Relaxed surfaces of Te3Al6SiO20 (Cmmm)

Miller indices refer to the conventional cell with roughly a = 6.3 Å, b = 6.3 Å, c = 14.4 Å. A slab's termination, or an adsorbate's site, needn't be the most stable one. Unless it was free, the lattice is the bulk crystal's, which may come from another functional.

A (100) slab (24 Al, 80 O, 4 Si and 12 Te atoms), relaxed in r2SCAN:
120
Lattice="6.1972 0 0 0 14.4501 0 0 0 26.224" pbc="T T F"
O 0 2.946 7.023
O 0 11.504 7.023
O 0 0 7.092
O 0 5.895 7.099
O 0 8.555 7.099
Al 0 1.422 8.068
Al 0 13.028 8.068
Te 0 4.371 8.203
Si 0 7.225 8.23
Te 0 10.079 8.203
O 1.921 1.494 8.256
O 4.276 1.494 8.256
O 1.958 4.383 8.261
O 4.24 4.383 8.261
O 1.867 7.225 8.273
O 4.331 7.225 8.273
O 1.958 10.067 8.261
O 4.24 10.067 8.261
O 1.921 12.956 8.256
O 4.276 12.956 8.256
Te 3.099 0 8.506
Al 3.099 5.886 8.505
Al 3.099 8.564 8.505
Al 3.099 2.978 8.55
Al 3.099 11.472 8.55
O 0 2.932 9.534
O 0 5.862 9.521
O 0 8.589 9.521
O 0 11.518 9.534
O 0 0 9.559
O 3.099 0 10.361
O 3.099 2.906 10.352
O 3.099 5.858 10.357
O 3.099 8.593 10.357
O 3.099 11.544 10.352
Te 0 0 11.449
Al 0 2.939 11.412
Al 0 5.896 11.429
Al 0 8.554 11.429
Al 0 11.511 11.412
O 1.231 1.482 11.519
O 4.966 1.482 11.519
O 1.194 4.386 11.519
O 5.003 4.386 11.519
O 1.298 7.225 11.508
O 4.899 7.225 11.508
O 1.194 10.064 11.519
O 5.003 10.064 11.519
O 1.231 12.968 11.519
O 4.966 12.968 11.519
Al 3.099 1.457 11.643
Te 3.099 4.372 11.606
Si 3.099 7.225 11.569
Te 3.099 10.079 11.606
Al 3.099 12.993 11.643
O 3.099 0 12.812
O 3.099 2.919 12.832
O 3.099 5.884 12.78
O 3.099 8.566 12.78
O 3.099 11.531 12.832
O 0 0 13.412
O 0 2.919 13.392
O 0 5.884 13.444
O 0 8.566 13.444
O 0 11.531 13.392
Al 0 1.457 14.581
Te 0 4.372 14.618
Te 0 10.079 14.618
Al 0 12.993 14.581
O 1.867 1.482 14.705
O 4.33 1.482 14.705
O 1.905 4.386 14.705
O 4.292 4.386 14.705
Si 0 7.225 14.655
O 1.8 7.225 14.716
O 4.397 7.225 14.716
O 1.905 10.064 14.705
O 4.292 10.064 14.705
O 1.867 12.968 14.705
O 4.33 12.968 14.705
Te 3.099 0 14.775
Al 3.099 2.939 14.812
Al 3.099 5.896 14.795
Al 3.099 8.554 14.795
Al 3.099 11.511 14.812
O 0 0 15.863
O 0 2.906 15.872
O 0 5.858 15.867
O 0 8.593 15.867
O 0 11.544 15.872
O 3.099 0 16.665
O 3.099 2.932 16.69
O 3.099 5.862 16.703
O 3.099 8.589 16.703
O 3.099 11.518 16.69
Te 0 0 17.718
Al 0 2.978 17.674
Al 0 5.886 17.719
Al 0 8.564 17.719
Al 0 11.472 17.674
O 1.178 1.494 17.968
O 5.019 1.494 17.968
O 1.141 4.383 17.963
Te 3.099 4.371 18.021
O 5.056 4.383 17.963
O 1.232 7.225 17.951
Si 3.099 7.225 17.994
O 4.965 7.225 17.951
O 1.141 10.067 17.963
Te 3.099 10.079 18.021
O 5.056 10.067 17.963
O 1.178 12.956 17.968
O 5.019 12.956 17.968
Al 3.099 1.422 18.156
Al 3.099 13.028 18.156
O 3.099 0 19.132
O 3.099 5.895 19.125
O 3.099 8.555 19.125
O 3.099 2.946 19.201
O 3.099 11.504 19.201

A (100) slab (24 Al, 80 O, 4 Si and 12 Te atoms), relaxed in r2SCAN:
120
Lattice="6.1972 0 0 0 14.4501 0 0 0 27.6054" pbc="T T F"
O 0 0 7.11
O 3.099 2.909 7.844
O 3.099 5.915 7.784
O 3.099 8.535 7.784
O 3.099 11.541 7.844
Te 0 0 8.884
Te 3.099 4.42 8.906
Si 3.099 7.225 8.933
Te 3.099 10.03 8.906
O 1.144 4.398 8.963
O 5.053 4.398 8.963
O 1.234 7.225 8.976
O 4.964 7.225 8.976
O 1.144 10.052 8.963
O 5.053 10.052 8.963
O 1.241 1.541 9.053
O 4.956 1.541 9.053
O 1.241 12.909 9.053
O 4.956 12.909 9.053
Al 3.099 1.658 9.208
Al 0 2.948 9.229
Al 0 5.884 9.206
Al 0 8.566 9.206
Al 0 11.502 9.229
Al 3.099 12.793 9.208
O 3.099 0 10.164
O 3.099 5.876 10.224
O 3.099 8.574 10.224
O 3.099 3.05 10.359
O 3.099 11.4 10.359
O 0 0 10.93
O 0 2.938 11.041
O 0 11.512 11.041
O 0 5.854 11.058
O 0 8.596 11.058
Al 3.099 5.902 12.147
Al 3.099 8.548 12.147
Te 3.099 0 12.184
Al 0 1.411 12.189
O 1.88 1.468 12.178
O 4.317 1.468 12.178
Al 3.099 2.962 12.211
O 1.8 7.225 12.199
O 4.397 7.225 12.199
Al 3.099 11.488 12.211
Al 0 13.039 12.189
O 1.88 12.982 12.178
O 4.317 12.982 12.178
Te 0 4.371 12.309
O 1.903 4.398 12.273
O 4.294 4.398 12.273
Si 0 7.225 12.26
Te 0 10.079 12.309
O 1.903 10.052 12.273
O 4.294 10.052 12.273
O 0 0 13.463
O 0 2.874 13.49
O 0 5.896 13.471
O 0 8.554 13.471
O 0 11.577 13.49
O 3.099 0 14.142
O 3.099 2.874 14.115
O 3.099 5.896 14.134
O 3.099 8.554 14.134
O 3.099 11.577 14.115
O 1.196 4.398 15.332
Te 3.099 4.371 15.296
O 5.001 4.398 15.332
Si 3.099 7.225 15.346
O 1.196 10.052 15.332
Te 3.099 10.079 15.296
O 5.001 10.052 15.332
Te 0 0 15.422
Al 3.099 1.411 15.416
O 1.219 1.468 15.427
O 4.978 1.468 15.427
Al 0 2.962 15.395
O 1.298 7.225 15.406
O 4.899 7.225 15.406
Al 0 11.488 15.395
O 1.219 12.982 15.427
Al 3.099 13.039 15.416
O 4.978 12.982 15.427
Al 0 5.902 15.458
Al 0 8.548 15.458
O 3.099 5.854 16.548
O 3.099 8.596 16.548
O 3.099 2.938 16.564
O 3.099 11.512 16.564
O 3.099 0 16.676
O 0 3.05 17.247
O 0 11.4 17.247
O 0 0 17.442
O 0 5.876 17.381
O 0 8.574 17.381
Al 0 1.658 18.397
Al 3.099 2.948 18.376
Al 3.099 5.884 18.4
Al 3.099 8.566 18.4
Al 3.099 11.502 18.376
Al 0 12.793 18.397
O 1.857 1.541 18.552
O 4.34 1.541 18.552
O 1.955 4.398 18.642
O 4.242 4.398 18.642
O 1.865 7.225 18.63
O 4.332 7.225 18.63
O 1.955 10.052 18.642
O 4.242 10.052 18.642
O 1.857 12.909 18.552
O 4.34 12.909 18.552
Te 3.099 0 18.721
Te 0 4.42 18.699
Si 0 7.225 18.672
Te 0 10.03 18.699
O 0 2.909 19.761
O 0 5.915 19.821
O 0 8.535 19.821
O 0 11.541 19.761
O 3.099 0 20.495
